Relaxed structures from a DFT study of the bcc Mo(110) / about 10 Å of melt-quenched Ta / bcc Mo(110) junction

They can include metastable forms and reference structures, such as a clean host or a free molecule. Learned potentials proposed many of the starting structures, and made any amorphous part.

The stack (Mo120Ta45), relaxed in r2SCAN under constraints:
165
Lattice="8.9117 0 0 -4.4559 9.4523 0 0 0 43" pbc="T T F"
Mo 2.228 0 6.5
Mo 6.684 0 6.5
Mo 0 1.575 6.5
Mo 4.456 1.575 6.5
Mo 2.228 3.151 6.5
Mo 6.684 3.151 6.5
Mo 0 4.726 6.5
Mo 4.456 4.726 6.5
Mo -2.228 6.302 6.5
Mo 2.228 6.302 6.5
Mo 0 7.877 6.5
Mo 4.456 7.877 6.5
Mo 0 0 8.728
Mo 4.456 0 8.728
Mo 2.228 1.575 8.728
Mo 6.684 1.575 8.728
Mo 0 3.151 8.728
Mo 4.456 3.151 8.728
Mo -2.228 4.726 8.728
Mo 2.228 4.726 8.728
Mo 0 6.302 8.728
Mo 4.456 6.302 8.728
Mo -2.228 7.877 8.728
Mo 2.228 7.877 8.728
Mo 0.001 1.575 10.959
Mo 4.455 1.575 10.959
Mo 2.228 3.154 10.959
Mo 6.684 3.153 10.956
Mo 0 4.727 10.964
Mo 4.456 4.727 10.964
Mo -2.228 6.302 10.958
Mo 2.228 6.301 10.958
Mo 0 7.876 10.964
Mo 4.456 7.876 10.964
Mo -2.228 9.45 10.959
Mo 2.228 9.45 10.956
Mo 2.228 1.575 13.182
Mo 6.684 1.575 13.184
Mo -0.004 3.154 13.18
Mo 4.46 3.155 13.18
Mo -2.228 4.732 13.194
Mo 2.228 4.725 13.194
Mo 0 6.302 13.188
Mo 4.456 6.302 13.187
Mo -2.228 7.879 13.194
Mo 2.228 7.871 13.194
Mo 0.004 9.449 13.18
Mo 4.452 9.448 13.18
Mo 0.004 1.575 15.382
Mo 4.452 1.576 15.382
Mo 2.228 3.16 15.383
Mo 6.684 3.153 15.397
Mo 0.008 4.731 15.406
Mo 4.449 4.731 15.407
Mo -2.228 6.302 15.411
Mo 2.228 6.301 15.411
Mo -0.008 7.872 15.406
Mo 4.463 7.872 15.407
Mo -2.228 9.443 15.383
Mo 2.228 9.45 15.397
Ta 4.479 0.012 17.661
Ta 8.887 0.013 17.662
Ta 2.228 1.575 17.688
Ta 6.684 1.575 17.719
Ta -0.024 3.139 17.661
Ta 4.48 3.138 17.662
Ta -2.228 4.728 17.731
Ta 0 6.302 17.734
Ta 4.456 6.302 17.736
Ta 2.228 7.875 17.731
Ta 2.229 4.669 17.786
Ta -2.229 7.934 17.786
Ta 0.46 1.577 20.034
Ta 3.996 1.573 20.034
Ta 0.122 4.588 20.124
Ta 4.336 4.587 20.124
Ta -2.228 6.22 20.102
Ta 2.228 6.383 20.102
Ta -0.122 8.015 20.124
Ta 4.576 8.016 20.124
Ta 6.683 0.147 20.2
Ta 6.684 3.004 20.2
Ta 2.228 1.576 22.446
Ta 2.229 4.533 22.366
Ta -2.229 8.071 22.366
Ta 4.696 0.16 22.534
Ta 8.671 0.16 22.534
Ta -0.24 2.992 22.534
Ta 4.697 2.991 22.534
Ta -2.228 4.794 22.477
Ta 0 6.302 22.476
Ta 4.456 6.302 22.474
Ta 2.228 7.81 22.477
Ta 6.684 0.031 24.899
Ta 6.684 3.12 24.899
Ta 2.228 3.163 24.897
Ta -0.01 4.718 24.907
Ta 4.466 4.719 24.908
Ta -2.227 6.325 24.898
Ta 2.227 6.278 24.898
Ta 0.01 7.885 24.907
Ta 4.445 7.885 24.908
Ta -2.228 9.441 24.897
Ta 0.03 1.575 25.007
Ta 4.425 1.576 25.007
Mo 2.228 1.576 27.244
Mo -0.004 3.159 27.235
Mo 4.46 3.159 27.235
Mo -2.228 4.733 27.235
Mo 2.227 4.727 27.213
Mo 0 6.302 27.217
Mo 4.456 6.302 27.218
Mo -2.228 7.877 27.213
Mo 2.228 7.871 27.235
Mo 0.004 9.445 27.235
Mo 4.452 9.445 27.235
Mo 6.684 1.576 27.254
Mo 6.684 0 29.443
Mo 2.228 3.156 29.441
Mo 6.684 3.152 29.443
Mo 0.004 4.729 29.444
Mo 4.452 4.729 29.443
Mo -2.228 6.3 29.435
Mo 2.228 6.304 29.435
Mo -0.004 7.874 29.444
Mo 4.46 7.875 29.443
Mo -2.228 9.448 29.441
Mo 0.001 1.576 29.453
Mo 4.455 1.575 29.453
Mo 4.457 -0.001 31.67
Mo 8.911 -0.001 31.67
Mo 2.228 1.576 31.675
Mo 6.684 1.576 31.675
Mo -0.001 3.152 31.67
Mo 4.457 3.152 31.67
Mo -2.228 4.729 31.67
Mo 2.228 4.728 31.675
Mo 0 6.302 31.666
Mo 4.456 6.302 31.666
Mo -2.228 7.876 31.675
Mo 2.228 7.875 31.67
Mo 2.228 0 33.904
Mo 6.684 0 33.904
Mo 0 1.576 33.904
Mo 4.456 1.576 33.904
Mo 2.228 3.151 33.904
Mo 6.684 3.151 33.904
Mo 0 4.727 33.904
Mo 4.456 4.727 33.904
Mo -2.228 6.302 33.904
Mo 2.228 6.302 33.904
Mo 0 7.877 33.904
Mo 4.456 7.877 33.904
Mo 0 0 36.132
Mo 4.456 0 36.132
Mo 2.228 1.576 36.132
Mo 6.684 1.576 36.132
Mo 0 3.151 36.132
Mo 4.456 3.151 36.132
Mo -2.228 4.727 36.132
Mo 2.228 4.727 36.132
Mo 0 6.302 36.132
Mo 4.456 6.302 36.132
Mo -2.228 7.877 36.132
Mo 2.228 7.877 36.132

The stack (Mo120Ta45), relaxed in r2SCAN under constraints:
165
Lattice="8.9117 0 0 -4.4559 9.4523 0 0 0 43" pbc="T T F"
Mo 2.228 0 6.5
Mo 6.684 0 6.5
Mo 0 1.575 6.5
Mo 4.456 1.575 6.5
Mo 2.228 3.151 6.5
Mo 6.684 3.151 6.5
Mo 0 4.726 6.5
Mo 4.456 4.726 6.5
Mo -2.228 6.302 6.5
Mo 2.228 6.302 6.5
Mo 0 7.877 6.5
Mo 4.456 7.877 6.5
Mo 0 0 8.728
Mo 4.456 0 8.728
Mo 2.228 1.575 8.728
Mo 6.684 1.575 8.728
Mo 0 3.151 8.728
Mo 4.456 3.151 8.728
Mo -2.228 4.726 8.728
Mo 2.228 4.726 8.728
Mo 0 6.302 8.728
Mo 4.456 6.302 8.728
Mo -2.228 7.877 8.728
Mo 2.228 7.877 8.728
Mo 0 1.575 10.958
Mo 4.456 1.574 10.955
Mo 2.227 3.152 10.962
Mo 6.685 3.151 10.962
Mo 0 4.729 10.96
Mo 4.456 4.728 10.957
Mo -2.229 6.301 10.964
Mo 2.228 6.301 10.965
Mo 0 7.876 10.958
Mo 4.456 7.876 10.958
Mo -2.228 9.451 10.962
Mo 2.228 9.45 10.961
Mo 0 -0.001 13.185
Mo 2.23 1.574 13.177
Mo 6.682 1.573 13.177
Mo 0 3.152 13.189
Mo 4.456 3.153 13.191
Mo -2.229 4.728 13.184
Mo 2.229 4.729 13.184
Mo 0 6.299 13.193
Mo 4.456 6.306 13.197
Mo -2.225 7.875 13.186
Mo 2.225 7.875 13.186
Mo 0 9.447 13.189
Mo 0 1.578 15.38
Mo 4.456 1.573 15.391
Mo 2.212 3.153 15.393
Mo 6.7 3.153 15.393
Mo 0 4.729 15.406
Mo 4.456 4.727 15.399
Mo -2.209 6.305 15.411
Mo 2.209 6.304 15.412
Mo 0 7.878 15.416
Mo 4.456 7.869 15.395
Mo -2.233 9.444 15.395
Mo 2.232 9.444 15.395
Ta 2.244 1.604 17.637
Ta 6.667 1.605 17.639
Ta -0.001 0.018 17.701
Ta 4.456 0.011 17.719
Ta 4.456 3.155 17.705
Ta 2.235 4.712 17.681
Ta 6.678 4.714 17.679
Ta 4.456 6.298 17.709
Ta -2.218 7.878 17.722
Ta 2.217 7.878 17.722
Ta 0 3.135 17.819
Ta 0.001 6.278 17.817
Ta 1.911 0.189 20.047
Ta 6.998 0.188 20.047
Ta 4.455 1.58 20.147
Ta 1.958 3.13 20.121
Ta 6.953 3.131 20.122
Ta 4.456 4.663 20.1
Ta -2.074 6.232 20.107
Ta 2.073 6.232 20.106
Ta 4.456 7.726 20.119
Ta -0.002 8.175 20.251
Ta 0.001 2.895 22.359
Ta 0 6.013 22.358
Ta 4.455 9.407 22.445
Ta 2.508 1.327 22.543
Ta 6.406 1.327 22.544
Ta 4.456 3.135 22.483
Ta 2.251 4.597 22.535
Ta 6.661 4.596 22.536
Ta 4.456 6.284 22.492
Ta -2.073 7.874 22.483
Ta 2.071 7.874 22.481
Ta 0 7.811 24.821
Ta 4.456 1.444 24.911
Ta 0 1.467 24.901
Ta 2.228 3.025 24.93
Ta 6.684 3.023 24.93
Ta -0.001 4.59 24.899
Ta 4.457 4.631 24.94
Ta -2.197 6.208 24.903
Ta 2.196 6.208 24.905
Ta 4.456 7.757 24.904
Ta -2.255 9.332 24.983
Ta 2.255 9.33 24.982
Mo 2.233 1.47 27.234
Mo 6.679 1.47 27.234
Mo 0 3.039 27.221
Mo 4.456 3.046 27.245
Mo 2.222 4.617 27.223
Mo 6.69 4.617 27.223
Mo 0 6.189 27.222
Mo 4.456 6.196 27.222
Mo -2.215 7.76 27.223
Mo 2.215 7.76 27.223
Mo 0.001 9.338 27.241
Mo 4.456 9.341 27.236
Mo 0 1.468 29.44
Mo 4.456 1.464 29.442
Mo 2.224 3.042 29.445
Mo 6.688 3.043 29.445
Mo 0 4.618 29.44
Mo 4.456 4.614 29.437
Mo -2.229 6.189 29.441
Mo 2.229 6.19 29.441
Mo 0 7.766 29.436
Mo 4.456 7.761 29.433
Mo -2.229 9.34 29.448
Mo 2.229 9.341 29.448
Mo 2.229 1.464 31.669
Mo 6.683 1.464 31.669
Mo 0 3.041 31.674
Mo 4.456 3.041 31.67
Mo 2.228 4.615 31.666
Mo 6.684 4.616 31.666
Mo 0 6.189 31.669
Mo 4.456 6.19 31.673
Mo -2.227 7.765 31.667
Mo 2.227 7.765 31.667
Mo 0 9.34 31.673
Mo 4.456 9.341 31.673
Mo 0 1.464 33.903
Mo 4.456 1.464 33.903
Mo 2.228 3.039 33.903
Mo 6.684 3.039 33.903
Mo 0 4.615 33.903
Mo 4.456 4.615 33.903
Mo -2.228 6.19 33.903
Mo 2.228 6.19 33.903
Mo 0 7.765 33.903
Mo 4.456 7.765 33.903
Mo -2.228 9.341 33.903
Mo 2.228 9.341 33.903
Mo 2.228 1.464 36.131
Mo 6.684 1.464 36.131
Mo 0 3.039 36.131
Mo 4.456 3.039 36.131
Mo 2.228 4.615 36.131
Mo 6.684 4.615 36.131
Mo 0 6.19 36.131
Mo 4.456 6.19 36.131
Mo -2.228 7.765 36.131
Mo 2.228 7.765 36.131
Mo 0 9.341 36.131
Mo 4.456 9.341 36.131

One of the parted halves (Mo60Ta22), relaxed in r2SCAN with the first 24 atoms held:
82
Lattice="8.9117 0 0 -4.4559 9.4523 0 0 0 43" pbc="T T F"
Mo 2.228 0 6.5
Mo 6.684 0 6.5
Mo 0 1.575 6.5
Mo 4.456 1.575 6.5
Mo 2.228 3.151 6.5
Mo 6.684 3.151 6.5
Mo 0 4.726 6.5
Mo 4.456 4.726 6.5
Mo -2.228 6.302 6.5
Mo 2.228 6.302 6.5
Mo 0 7.877 6.5
Mo 4.456 7.877 6.5
Mo 0 0 8.728
Mo 4.456 0 8.728
Mo 2.228 1.575 8.728
Mo 6.684 1.575 8.728
Mo 0 3.151 8.728
Mo 4.456 3.151 8.728
Mo -2.228 4.726 8.728
Mo 2.228 4.726 8.728
Mo 0 6.302 8.728
Mo 4.456 6.302 8.728
Mo -2.228 7.877 8.728
Mo 2.228 7.877 8.728
Mo 2.228 0 10.958
Mo -0.001 1.576 10.96
Mo 4.457 1.575 10.96
Mo 2.228 3.151 10.958
Mo 6.683 3.153 10.957
Mo -0.002 4.726 10.963
Mo 4.458 4.726 10.962
Mo -2.227 6.303 10.958
Mo 2.228 6.3 10.958
Mo 0.002 7.877 10.962
Mo 4.454 7.877 10.962
Mo 2.228 9.45 10.957
Mo 2.228 1.575 13.191
Mo 6.684 1.575 13.191
Mo 0.002 3.152 13.184
Mo 4.454 3.154 13.185
Mo -2.228 4.73 13.194
Mo 2.227 4.722 13.191
Mo 0 6.302 13.182
Mo 4.456 6.302 13.182
Mo -2.227 7.881 13.191
Mo 2.228 7.873 13.194
Mo -4.454 9.449 13.185
Mo -0.001 9.451 13.184
Mo 0.016 1.577 15.398
Mo 4.44 1.574 15.398
Mo 2.228 3.156 15.412
Mo 6.684 3.155 15.384
Mo 0.011 4.73 15.402
Mo 4.445 4.729 15.4
Mo -2.228 6.305 15.394
Mo 2.228 6.299 15.394
Mo -0.011 7.873 15.402
Mo 4.467 7.874 15.4
Mo -2.227 9.448 15.412
Mo 2.228 9.448 15.384
Ta 4.493 0.003 17.675
Ta 8.877 0.011 17.669
Ta 6.684 1.576 17.698
Ta -0.037 3.149 17.674
Ta 4.491 3.14 17.669
Ta -2.231 4.754 17.707
Ta 0 6.302 17.695
Ta 4.456 6.302 17.698
Ta 2.231 7.849 17.707
Ta 2.228 1.576 17.816
Ta 2.23 4.668 17.789
Ta -2.229 7.936 17.789
Ta 0.117 1.583 19.919
Ta 4.339 1.569 19.919
Ta 0.051 4.716 20.017
Ta 4.398 4.675 20.006
Ta -0.05 7.887 20.017
Ta 4.514 7.928 20.006
Ta 6.682 0.037 20.08
Ta 6.686 3.114 20.081
Ta -2.238 6.223 20.083
Ta 2.239 6.381 20.083

One of the parted halves (Mo60Ta23), relaxed in r2SCAN with the first 24 atoms held:
83
Lattice="8.9117 0 0 -4.4559 9.4523 0 0 0 43" pbc="T T F"
Mo 2.228 0 33.904
Mo 6.684 0 33.904
Mo 0 1.576 33.904
Mo 4.456 1.576 33.904
Mo 2.228 3.151 33.904
Mo 6.684 3.151 33.904
Mo 0 4.727 33.904
Mo 4.456 4.727 33.904
Mo -2.228 6.302 33.904
Mo 2.228 6.302 33.904
Mo 0 7.877 33.904
Mo 4.456 7.877 33.904
Mo 0 0 36.132
Mo 4.456 0 36.132
Mo 2.228 1.576 36.132
Mo 6.684 1.576 36.132
Mo 0 3.151 36.132
Mo 4.456 3.151 36.132
Mo -2.228 4.727 36.132
Mo 2.228 4.727 36.132
Mo 0 6.302 36.132
Mo 4.456 6.302 36.132
Mo -2.228 7.877 36.132
Mo 2.228 7.877 36.132
Ta 2.228 1.576 22.516
Ta 2.231 4.694 22.542
Ta -2.224 4.793 22.546
Ta 0 6.303 22.549
Ta 2.225 7.81 22.546
Ta -2.231 7.91 22.542
Ta 4.508 0.047 22.622
Ta 8.857 0.044 22.621
Ta -0.051 3.104 22.622
Ta 4.511 3.109 22.621
Ta 4.456 6.301 22.55
Ta 6.683 0.044 24.844
Ta 6.685 3.107 24.844
Ta 2.228 3.167 24.925
Ta -0.004 4.716 24.931
Ta 4.46 4.716 24.932
Ta -2.227 6.291 24.936
Ta 2.228 6.313 24.936
Ta 0.004 7.889 24.931
Ta 4.452 7.888 24.932
Ta -2.228 9.437 24.925
Ta 0.04 1.575 24.965
Ta 4.416 1.576 24.965
Mo 2.228 1.576 27.248
Mo 6.684 1.576 27.22
Mo -0.008 3.155 27.23
Mo 4.465 3.155 27.23
Mo -2.228 4.726 27.237
Mo 2.228 4.73 27.235
Mo 0 6.302 27.233
Mo 4.456 6.302 27.234
Mo -2.228 7.874 27.235
Mo 2.228 7.878 27.237
Mo 0.008 9.449 27.23
Mo 4.447 9.449 27.23
Mo 6.684 0.003 29.441
Mo -0.003 1.577 29.445
Mo 4.459 1.575 29.445
Mo 6.684 3.149 29.441
Mo 2.228 3.155 29.441
Mo 0.002 4.729 29.446
Mo 4.455 4.728 29.446
Mo -2.228 6.299 29.443
Mo 2.228 6.305 29.443
Mo -0.002 7.875 29.446
Mo 4.457 7.876 29.446
Mo -2.228 9.449 29.441
Mo 0.001 0.002 31.673
Mo 4.455 0.001 31.673
Mo 2.228 1.576 31.673
Mo 6.684 1.576 31.674
Mo 4.455 3.15 31.673
Mo 0.001 3.15 31.673
Mo -2.228 4.727 31.672
Mo 2.228 4.727 31.675
Mo 0 6.302 31.669
Mo 4.456 6.302 31.67
Mo -2.228 7.876 31.675
Mo 2.228 7.877 31.672

One of the parted halves (Mo60Ta22), relaxed in r2SCAN with the first 24 atoms held:
82
Lattice="8.9117 0 0 -4.4559 9.4523 0 0 0 43" pbc="T T F"
Mo 2.228 0 6.5
Mo 6.684 0 6.5
Mo 0 1.575 6.5
Mo 4.456 1.575 6.5
Mo 2.228 3.151 6.5
Mo 6.684 3.151 6.5
Mo 0 4.726 6.5
Mo 4.456 4.726 6.5
Mo -2.228 6.302 6.5
Mo 2.228 6.302 6.5
Mo 0 7.877 6.5
Mo 4.456 7.877 6.5
Mo 0 0 8.728
Mo 4.456 0 8.728
Mo 2.228 1.575 8.728
Mo 6.684 1.575 8.728
Mo 0 3.151 8.728
Mo 4.456 3.151 8.728
Mo -2.228 4.726 8.728
Mo 2.228 4.726 8.728
Mo 0 6.302 8.728
Mo 4.456 6.302 8.728
Mo -2.228 7.877 8.728
Mo 2.228 7.877 8.728
Mo 2.23 0 10.963
Mo 6.682 0 10.962
Mo 0 1.575 10.959
Mo 4.456 1.573 10.957
Mo 2.229 3.151 10.96
Mo 6.682 3.151 10.96
Mo 0 4.726 10.959
Mo 4.456 4.728 10.957
Mo -2.23 6.301 10.963
Mo 2.23 6.302 10.963
Mo 0 7.876 10.958
Mo 4.456 7.878 10.958
Mo 0 0.004 13.191
Mo 2.226 1.574 13.184
Mo 6.685 1.572 13.185
Mo 0 3.151 13.191
Mo 4.456 3.151 13.191
Mo -2.226 4.727 13.185
Mo 2.227 4.729 13.185
Mo 0 6.297 13.191
Mo 4.456 6.306 13.194
Mo -2.228 7.877 13.182
Mo 2.228 7.877 13.182
Mo 0 9.448 13.194
Mo 0 1.57 15.413
Mo 4.456 1.571 15.384
Mo 2.213 3.15 15.398
Mo 6.699 3.151 15.398
Mo 0 4.731 15.412
Mo 4.456 4.73 15.384
Mo -2.217 6.305 15.401
Mo 2.217 6.304 15.401
Mo 0 7.874 15.395
Mo 4.456 7.88 15.395
Mo -2.239 9.448 15.401
Mo 2.239 9.449 15.401
Ta 2.264 1.58 17.673
Ta 6.649 1.584 17.672
Ta 4.456 3.15 17.699
Ta 2.263 4.717 17.672
Ta 6.648 4.721 17.673
Ta 4.455 6.329 17.707
Ta -2.228 7.877 17.696
Ta 2.228 7.876 17.698
Ta 0.001 9.424 17.708
Ta -0.001 0.058 17.79
Ta 0 3.15 17.813
Ta 0.001 6.243 17.79
Ta 2.114 3.147 19.919
Ta 6.798 3.153 19.919
Ta 2.172 0.022 20.013
Ta 6.739 0.036 20.012
Ta -2.172 6.28 20.014
Ta 2.173 6.266 20.012
Ta 4.453 1.612 20.081
Ta 4.458 4.688 20.081
Ta 4.452 7.797 20.084
Ta 0.004 7.957 20.084

One of the parted halves (Mo60Ta23), relaxed in r2SCAN with the first 24 atoms held:
83
Lattice="8.9117 0 0 -4.4559 9.4523 0 0 0 43" pbc="T T F"
Mo 0 1.464 33.903
Mo 4.456 1.464 33.903
Mo 2.228 3.039 33.903
Mo 6.684 3.039 33.903
Mo 0 4.615 33.903
Mo 4.456 4.615 33.903
Mo -2.228 6.19 33.903
Mo 2.228 6.19 33.903
Mo 0 7.765 33.903
Mo 4.456 7.765 33.903
Mo -2.228 9.341 33.903
Mo 2.228 9.341 33.903
Mo 2.228 1.464 36.131
Mo 6.684 1.464 36.131
Mo 0 3.039 36.131
Mo 4.456 3.039 36.131
Mo 2.228 4.615 36.131
Mo 6.684 4.615 36.131
Mo 0 6.19 36.131
Mo 4.456 6.19 36.131
Mo -2.228 7.765 36.131
Mo 2.228 7.765 36.131
Mo 0 9.341 36.131
Mo 4.456 9.341 36.131
Ta 0.004 3.006 22.539
Ta 4.459 3.105 22.545
Ta 2.228 4.617 22.548
Ta 6.685 4.611 22.548
Ta -0.004 6.124 22.545
Ta 4.454 6.222 22.541
Ta 4.454 9.34 22.515
Ta 2.282 1.421 22.62
Ta 6.632 1.418 22.62
Ta -2.178 7.814 22.621
Ta 2.173 7.806 22.618
Ta 4.457 1.419 24.843
Ta -0.001 7.809 24.843
Ta 0 1.479 24.923
Ta 2.232 3.029 24.93
Ta 6.68 3.028 24.93
Ta 0 4.625 24.934
Ta 4.457 4.603 24.934
Ta -2.224 6.201 24.929
Ta 2.224 6.2 24.93
Ta 4.455 7.749 24.923
Ta -2.269 9.342 24.964
Ta 2.268 9.34 24.963
Mo 2.236 1.467 27.229
Mo 6.676 1.467 27.229
Mo 0 3.042 27.233
Mo 4.456 3.038 27.235
Mo 2.228 4.614 27.232
Mo 6.684 4.614 27.232
Mo 0 6.19 27.235
Mo 4.456 6.186 27.233
Mo -2.22 7.762 27.229
Mo 2.219 7.761 27.228
Mo 0 9.341 27.218
Mo 4.455 9.34 27.246
Mo 0 1.467 29.44
Mo 4.456 1.461 29.439
Mo 2.226 3.04 29.445
Mo 6.685 3.041 29.445
Mo 0 4.618 29.442
Mo 4.456 4.611 29.442
Mo -2.23 6.188 29.445
Mo 2.229 6.188 29.445
Mo 0 7.768 29.439
Mo 4.456 7.762 29.44
Mo -2.225 9.34 29.443
Mo 2.225 9.341 29.443
Mo 2.227 1.462 31.671
Mo 6.685 1.463 31.671
Mo 0 3.04 31.673
Mo 4.456 3.039 31.67
Mo 2.228 4.615 31.668
Mo 6.684 4.614 31.668
Mo 0 6.19 31.67
Mo 4.456 6.189 31.673
Mo -2.229 7.766 31.671
Mo 2.229 7.767 31.671
Mo 0 9.341 31.672
Mo 4.456 9.341 31.671
